Relaxed structures: Mg3HgTe4

Hydrostatic pressure was applied to Mg3HgTe4. The atoms and the lattice relaxed at each pressure.

Mg3HgTe4 (P-43m), relaxed in r2SCAN (VASP):
{"group": "P-43m", "cell": {"a": 6.488}, "sites": [["Hg", "1a", 0, 0, 0], ["Mg", "3c", 0, 0.5, 0.5], ["Te", "4e", 0.2542, 0.2542, 0.2542]]}

Mg3HgTe4 (P-43m), relaxed in WC (Quantum ESPRESSO):
{"group": "P-43m", "cell": {"a": 6.468}, "sites": [["Hg", "1a", 0, 0, 0], ["Mg", "3c", 0, 0.5, 0.5], ["Te", "4e", 0.2533, 0.2533, 0.2533]]}

Mg3HgTe4 (P-43m), relaxed in B1WC (VASP):
{"group": "P-43m", "cell": {"a": 6.434}, "sites": [["Hg", "1a", 0, 0, 0], ["Mg", "3c", 0, 0.5, 0.5], ["Te", "4e", 0.2528, 0.2528, 0.2528]]}

Mg3HgTe4 (P-43m), at 2 GPa, relaxed in r2SCAN (VASP):
{"group": "P-43m", "cell": {"a": 6.387}, "sites": [["Hg", "1a", 0, 0, 0], ["Mg", "3c", 0, 0.5, 0.5], ["Te", "4e", 0.2545, 0.2545, 0.2545]]}

Mg3HgTe4 (P-43m), at 2 GPa, relaxed in PBEsol (VASP):
{"group": "P-43m", "cell": {"a": 6.356}, "sites": [["Hg", "1a", 0, 0, 0], ["Mg", "3c", 0, 0.5, 0.5], ["Te", "4e", 0.2535, 0.2535, 0.2535]]}

Mg3HgTe4 (P-43m), at 2 GPa, relaxed in WC (Quantum ESPRESSO):
{"group": "P-43m", "cell": {"a": 6.365}, "sites": [["Hg", "1a", 0, 0, 0], ["Mg", "3c", 0, 0.5, 0.5], ["Te", "4e", 0.2539, 0.2539, 0.2539]]}

Mg3HgTe4 (P-43m), at 2 GPa, relaxed in B1WC (VASP):
{"group": "P-43m", "cell": {"a": 6.337}, "sites": [["Hg", "1a", 0, 0, 0], ["Mg", "3c", 0, 0.5, 0.5], ["Te", "4e", 0.2533, 0.2533, 0.2533]]}

Mg3HgTe4 (P-43m), at 4 GPa, relaxed in r2SCAN (VASP):
{"group": "P-43m", "cell": {"a": 6.304}, "sites": [["Hg", "1a", 0, 0, 0], ["Mg", "3c", 0, 0.5, 0.5], ["Te", "4e", 0.2549, 0.2549, 0.2549]]}

Mg3HgTe4 (P-43m), at 4 GPa, relaxed in PBEsol (VASP):
{"group": "P-43m", "cell": {"a": 6.272}, "sites": [["Hg", "1a", 0, 0, 0], ["Mg", "3c", 0, 0.5, 0.5], ["Te", "4e", 0.254, 0.254, 0.254]]}

Mg3HgTe4 (P-43m), at 4 GPa, relaxed in WC (Quantum ESPRESSO):
{"group": "P-43m", "cell": {"a": 6.28}, "sites": [["Hg", "1a", 0, 0, 0], ["Mg", "3c", 0, 0.5, 0.5], ["Te", "4e", 0.2544, 0.2544, 0.2544]]}

Mg3HgTe4 (P-43m), at 4 GPa, relaxed in B1WC (VASP):
{"group": "P-43m", "cell": {"a": 6.256}, "sites": [["Hg", "1a", 0, 0, 0], ["Mg", "3c", 0, 0.5, 0.5], ["Te", "4e", 0.2538, 0.2538, 0.2538]]}

Mg3HgTe4 (P-43m), at 6 GPa, relaxed in r2SCAN (VASP):
{"group": "P-43m", "cell": {"a": 6.233}, "sites": [["Hg", "1a", 0, 0, 0], ["Mg", "3c", 0, 0.5, 0.5], ["Te", "4e", 0.2553, 0.2553, 0.2553]]}

Mg3HgTe4 (P-43m), at 6 GPa, relaxed in PBEsol (VASP):
{"group": "P-43m", "cell": {"a": 6.201}, "sites": [["Hg", "1a", 0, 0, 0], ["Mg", "3c", 0, 0.5, 0.5], ["Te", "4e", 0.2544, 0.2544, 0.2544]]}

Mg3HgTe4 (P-43m), at 6 GPa, relaxed in WC (Quantum ESPRESSO):
{"group": "P-43m", "cell": {"a": 6.208}, "sites": [["Hg", "1a", 0, 0, 0], ["Mg", "3c", 0, 0.5, 0.5], ["Te", "4e", 0.2549, 0.2549, 0.2549]]}

Mg3HgTe4 (P-43m), at 6 GPa, relaxed in B1WC (VASP):
{"group": "P-43m", "cell": {"a": 6.187}, "sites": [["Hg", "1a", 0, 0, 0], ["Mg", "3c", 0, 0.5, 0.5], ["Te", "4e", 0.2543, 0.2543, 0.2543]]}
